Relaxed structures: amorphous Ni31Fe26Co25B18

A learned potential made each cell by melting and quenching, and DFT then relaxed it at 0 K.

A cell of the glass, with its volume free (B18Co24Fe25Ni30), relaxed in r2SCAN:
97
Lattice="9.9404 0 0 0 9.9404 0 0 0 9.9404" pbc="T T T"
Ni 9.57 7.537 0.043
Ni 6.85 1.442 0.197
Ni 3.158 1.67 0.178
Co 1.958 7.531 0.257
Co 1.046 0.553 0.623
Co 4.857 3.332 0.553
Co 4.579 7.488 0.63
Fe 2.633 5.344 0.74
Ni 8.699 9.658 0.668
Fe 8.863 4.259 0.821
Ni 6.786 5.633 0.93
Ni 3.166 9.388 1.189
Ni 9.09 1.968 1.347
Fe 6.466 9.159 1.436
B 1.223 2.323 1.534
Co 6.808 3.347 1.832
Fe 8.155 7.4 1.802
Fe 4.803 1.144 1.983
Ni 0.585 6.233 2.022
B 2.519 1.209 2.092
Fe 2.959 3.362 2.064
Fe 4.723 5.259 2.091
B 5.968 7.138 2.139
B 7.265 1.275 2.168
Co 0.735 8.697 2.239
Fe 3.038 7.196 2.445
Ni 0.605 3.911 2.627
B 4.96 3.27 2.844
B 2.274 5.187 2.879
Co 4.794 8.707 2.949
Co 8.263 5.228 2.964
Ni 0.738 1.223 3.139
Ni 8.512 9.905 3.091
B 6.35 0.102 3.326
Ni 8.465 2.718 3.481
Fe 2.614 9.578 3.567
Co 6.168 1.98 3.749
Ni 9.248 7.386 3.845
Co 6.999 8.146 3.8
Co 3.447 2.07 3.904
B 0.04 5.461 3.98
Co 5.187 6.551 3.961
Co 6.429 4.302 4.089
Fe 1.667 7.225 4.304
Fe 3.941 4.427 4.359
B 3.686 7.931 4.47
Ni 1.029 2.835 4.768
Fe 0.411 9.267 4.779
Co 4.542 0.326 4.884
Ni 1.773 4.982 4.936
Fe 7.461 6.242 5.139
B 7.422 2.787 5.246
Ni 7.028 0.293 5.262
Ni 9.165 1.352 5.277
Ni 9.005 4.124 5.341
Ni 2.109 0.906 5.577
B 5.509 5.37 5.57
Fe 5.446 8.272 5.695
Fe 5.251 2.718 5.764
Ni 9.868 6.273 5.886
Co 3.736 6.386 5.925
Ni 8.383 8.35 5.933
Co 2.568 8.563 6.195
Co 2.906 3.027 6.279
B 1.829 6.54 6.358
B 5.692 0.974 6.595
Ni 6.931 4.352 6.674
B 8.438 0.276 6.813
Co 0.185 2.549 6.991
Ni 0.528 0.014 7.125
Co 3.918 0.401 7.176
Ni 7.372 1.994 7.164
Fe 4.489 4.506 7.216
Ni 5.981 6.529 7.2
Fe 1.352 4.584 7.298
Co 6.46 9.393 7.519
Fe 8.458 6.639 7.704
Fe 0.812 7.629 7.772
Fe 2.049 1.703 8.063
Fe 8.897 4.208 8.112
Fe 4.457 8.083 8.152
Co 4.941 2.251 8.287
Fe 2.863 6.345 8.251
Co 8.602 8.942 8.312
B 6.909 5.54 8.646
Ni 2.417 9.365 8.749
Fe 9.172 1.418 8.859
Ni 3.059 3.793 8.904
B 0.415 9.27 9.143
Fe 6.873 3.586 9.2
Ni 4.925 5.49 9.33
Co 0.577 5.524 9.365
Ni 6.812 7.57 9.372
B 7.019 9.552 9.424
Ni 4.959 0.004 9.537
B 8.38 5.915 9.62
Co 0.801 3.113 9.654

A cell of the glass, with its volume free (B18Co26Fe27Ni32), relaxed in r2SCAN:
103
Lattice="10.1775 0 0 0 10.1775 0 0 0 10.1775" pbc="T T T"
Co 2.642 7.66 0.073
Ni 9.995 0.71 0.334
Ni 2.248 2.104 0.306
Fe 0.206 3.28 0.265
B 2.215 4.383 0.328
Ni 5.692 9.357 0.292
B 8.31 2.201 0.361
Co 8.375 6.743 0.555
Ni 6.288 2.681 0.77
Co 8.128 9.271 0.805
Co 8.343 4.281 1.004
Fe 0.612 5.872 1.037
Co 1.997 9.959 1.023
Co 3.923 3.5 1.076
Co 5.95 5.063 1.132
Fe 0.148 8.44 1.204
B 3.844 9.093 1.165
Ni 4.408 0.882 1.424
B 0.956 1.5 1.856
Fe 4.466 7.257 1.894
Fe 7.034 0.891 1.999
Ni 2.939 5.506 2.002
Co 9.238 2.231 2.133
Fe 1.391 3.668 2.273
Fe 6.838 7.565 2.32
B 5.39 9.319 2.34
B 7.575 5.55 2.366
Co 2.024 7.745 2.418
B 8.676 8.404 2.594
Ni 9.275 6.579 2.808
Co 5.043 2.777 2.919
Fe 7.223 3.49 2.95
Fe 2.828 1.71 2.954
Ni 9.068 -0.001 3.168
Ni 3.551 9.432 3.197
Ni 1.23 10.012 3.198
B 4.978 0.678 3.43
Fe 5.215 5.202 3.376
Ni 9.446 4.296 3.51
Ni 1.29 5.933 3.757
Co 6.682 9.787 3.947
Fe 0.613 2.097 3.993
Co 2.993 3.957 3.964
B 6.314 1.663 4.059
Co 5.312 7.787 4.151
Ni 7.384 5.556 4.358
Fe 0.188 8.241 4.423
Ni 8.313 1.921 4.451
B 1.005 4.064 4.51
Ni 8.001 7.917 4.51
Ni 3.591 6.179 4.722
B 0.052 0.281 4.827
Co 4.245 1.991 4.996
B 8.187 3.834 5.032
Co 2.484 8.156 5.012
Co 6.25 3.374 5.216
Fe 2.231 0.448 5.302
Fe 9.633 6.069 5.425
Ni 4.465 9.682 5.475
Ni 8.485 10.033 5.712
Ni 6.252 0.926 5.966
Ni 2.072 2.798 5.961
B 7.621 6.659 6.019
Ni 9.892 3.762 6.058
Fe 4.153 4.188 6.139
Fe 1.796 5.182 6.124
Ni 5.683 6.158 6.052
B 4.357 7.724 6.101
Fe 6.494 8.552 6.35
Co 0.063 1.496 6.504
Co 0.695 9.424 6.56
Co 7.974 2.205 6.836
Ni 7.689 4.66 6.786
Fe 9.02 8.008 6.873
Co 1.172 7.244 7.075
Fe 3.622 1.36 7.177
Ni 3.477 6.321 7.341
Co 2.967 8.93 7.293
B 7.443 0.129 7.427
Fe 5.644 2.718 7.522
B 0.213 5.407 7.464
Ni 1.013 3.536 8.062
Fe 7.51 6.601 8.078
Fe 5.405 10.137 8.062
Ni 5.021 7.839 8.204
Co 9.31 10.168 8.186
Fe 5.556 5.191 8.287
Fe 1.508 1.128 8.356
Co 3.356 3.695 8.409
Co 9.292 2.316 8.679
Ni 7.377 8.769 8.781
Fe 7.283 3.526 8.998
Co 9.242 4.947 8.97
Ni 1.639 5.629 8.993
Fe 9.915 7.231 9.018
Ni 1.112 9.076 9.053
Ni 7.246 0.965 9.352
Co 3.461 9.889 9.374
Ni 4.594 1.792 9.455
B 5.122 3.739 9.64
B 7.3 5.387 9.742
Ni 3.874 5.609 9.918
Fe 6.034 7.065 10.113

A cell of the glass, with its volume free (B18Co24Fe25Ni30), relaxed in r2SCAN:
97
Lattice="9.95 0 0 0 9.95 0 0 0 9.95" pbc="T T T"
Ni 4.418 7.618 0.109
Co 7.259 8.006 0.093
Ni 2.673 1.316 0.329
Ni 1.076 9.5 0.272
Co 4.885 0.083 0.435
B 6.154 2.961 0.504
Fe 8.245 3.035 0.618
B 2.883 3.282 0.595
B 3.07 9.031 0.626
Ni 0.847 3.135 0.695
Fe 8.248 0.183 0.868
Ni 6.24 4.898 0.981
B 9.513 4.731 1.102
B 5.956 7.027 1.305
Ni 2.144 7.326 1.407
Co 4.505 3.253 1.72
Fe 6.353 1.459 1.885
Fe 2.159 4.837 1.891
Fe 8.106 6.426 1.865
Co 4.249 5.946 1.987
Co 0.286 1.182 2.109
Co 9.597 8.579 2.112
Ni 6.825 8.659 2.309
B 8.406 2.042 2.429
Fe 4.42 8.345 2.395
Fe 2.106 9.595 2.365
Co 0.327 6.158 2.515
Ni 4.033 0.975 2.64
Fe 2.233 2.571 2.708
Ni 9.721 3.622 2.758
Ni 7.293 3.798 2.903
B 5.444 4.503 2.978
Co 6.24 6.294 3.193
B 1.264 7.856 3.242
Ni 8.224 0.271 3.472
Ni 2.807 6.78 3.742
B 7.289 1.982 3.783
Ni 3.656 4.277 3.826
Fe 5.678 0.026 3.994
B 1.911 0.907 3.986
Ni 5.428 2.621 3.997
Ni 8.365 7.863 4.083
Fe 1.337 4.755 4.231
Ni 8.56 5.447 4.346
Co 0.489 9.395 4.254
Fe 3.215 9.24 4.457
Ni 0.841 2.395 4.725
Co 4.961 7.699 4.829
B 6.965 6.713 4.927
Ni 3.49 1.728 5.004
Co 0.536 6.867 4.96
Ni 8.351 3.17 5.071
Fe 6.115 4.699 5.148
Co 6.889 1.224 5.588
B 4.382 3.637 5.568
Co 9.166 0.896 5.655
Co 3.711 5.797 5.691
B 8.472 6.791 5.917
Fe 6.964 8.774 5.991
Co 2.49 3.62 6.113
Fe 1.701 0.352 6.154
Ni 9.379 8.575 6.236
Fe 0.184 4.443 6.265
Fe 2.277 7.79 6.265
Ni 4.654 9.901 6.377
B 7.035 3.437 6.508
Co 6.07 6.519 6.658
Fe 5.361 2.403 6.888
Co 8.024 5.06 7.07
Ni 0.742 2.325 7.196
B 6.48 0.545 7.412
B 9.829 0.594 7.511
Co 8.213 2.2 7.495
Co 2.125 5.522 7.461
Fe 3.151 1.717 7.563
Co 4.488 4.543 7.58
Fe 0.113 6.545 7.589
Fe 4.101 7.056 7.705
Ni 7.901 7.363 7.883
Ni 0.779 8.886 8.007
Fe 5.808 8.737 8.32
Co 8.188 9.664 8.254
B 4.914 0.802 8.365
B 1.5 0.816 8.504
Fe 3.207 9.423 8.482
Co 6.664 3.854 8.632
Fe 9.579 3.894 8.625
Ni 2.194 3.524 8.697
Co 6.018 6.176 8.945
Ni 2.168 7.356 9.028
Ni 6.663 1.383 9.266
Co 4.529 2.687 9.309
Ni 9.7 1.417 9.358
Ni 8.296 5.598 9.59
Fe 3.643 5.247 9.753
Ni 0.955 5.516 9.836
Fe 9.616 7.655 9.875

A cell of the glass, with its volume free (B18Co26Fe27Ni32), relaxed in r2SCAN:
103
Lattice="10.1647 0 0 0 10.1647 0 0 0 10.1647" pbc="T T T"
Ni 0.951 1.915 0.164
B 8.262 9.565 0.198
Ni 3.027 3.14 0.353
B 5.244 8.374 0.625
Ni 2.958 5.647 0.674
B 1.333 9.375 0.679
Ni 4.547 0.012 0.79
Fe 0.903 4.228 0.752
Ni 7.12 7.727 0.782
Fe 5.134 2.226 1.042
Fe 9.603 8.051 0.974
Fe 7.239 1.053 1.07
Ni 3.254 8.22 1.077
Ni 6.726 5.375 1.199
Fe 9.139 2.864 1.263
Fe 9.855 0.379 1.359
Ni 2.323 0.607 1.663
Ni 0.846 6.269 1.867
Ni 4.599 4.399 2.091
Co 5.014 6.879 2.165
Fe 6.952 3.227 2.278
Ni 8.779 5.343 2.351
B 2.818 6.79 2.365
Ni 1.373 8.615 2.537
Ni 8.133 9.394 2.478
Co 5.824 9.01 2.603
Ni 3.18 2.545 2.738
B 0.187 4.194 2.685
B 8.666 1.319 2.866
Ni 4.492 0.678 2.969
Fe 2.258 4.628 2.987
Fe 0.625 2.086 3.072
Co 7.276 7.192 3.095
B 5.198 2.621 3.297
Co 9.555 7.462 3.362
Co 6.731 1.137 3.608
Co 6.247 5.163 3.613
Fe 3.596 8.522 3.644
Fe 8.748 3.317 3.786
Co 2.323 0.536 3.939
Fe 10.035 9.844 3.943
Co 3.996 6.158 4.086
Co 1.747 6.708 4.127
Co 4.317 3.929 4.546
Fe 0.33 4.842 4.759
Ni 8.234 5.803 4.817
Ni 2.04 2.909 4.895
Co 7.871 8.917 4.88
Co 5.326 9.609 4.878
Co 6.646 3.269 4.989
Fe 8.54 1.099 5.14
Fe 4.184 1.658 5.18
B 2.554 4.885 5.216
Ni 5.987 7.142 5.163
Ni 1.66 8.749 5.185
Co 9.942 7.348 5.584
B 3.256 9.957 5.706
B 8.404 4.053 5.753
Fe 1.23 0.884 5.891
Ni 9.933 2.786 6.026
Co 3.799 7.915 6.11
Ni 6.345 1.264 6.167
B 3.376 3.597 6.309
B 6.425 8.783 6.331
Co 4.306 5.563 6.397
Fe 1.763 6.363 6.508
Co 9.814 9.458 6.601
Co 6.827 5.122 6.734
Fe 7.961 7.336 6.798
Ni 1.522 3.87 7.02
Fe 5.347 3.286 7.118
Co 9.516 5.267 7.052
B 9.165 1.191 7.226
Fe 4.865 9.966 7.221
Ni 7.88 2.807 7.308
Fe 3.214 1.676 7.469
Fe 2.102 9.036 7.515
Ni 7.637 9.958 7.463
Co 5.659 7.438 7.662
Co 0.219 7.452 7.952
Fe 0.831 1.517 8.07
B 5.228 5.434 8.179
Ni 3.43 4.186 8.342
B 8.119 4.562 8.283
Fe 3.305 6.661 8.377
Co 6.21 1.68 8.748
Ni 1.278 5.415 8.806
Co 9.775 3.556 8.919
B 1.672 3.359 8.982
Ni 7.035 5.978 9.02
Ni 8.314 8.084 8.965
Co 4.078 8.74 8.999
B 4.442 0.731 9.115
B 4.387 2.52 9.097
Fe 0.039 9.626 9.162
Ni 8.646 1.312 9.283
Ni 2.473 0.207 9.476
Ni 6.368 9.544 9.489
Ni 5.244 4.214 9.821
Co 7.474 3.496 9.872
Fe 1.457 7.507 9.901
Fe 9.222 5.767 9.999
Co 4.991 6.605 9.959
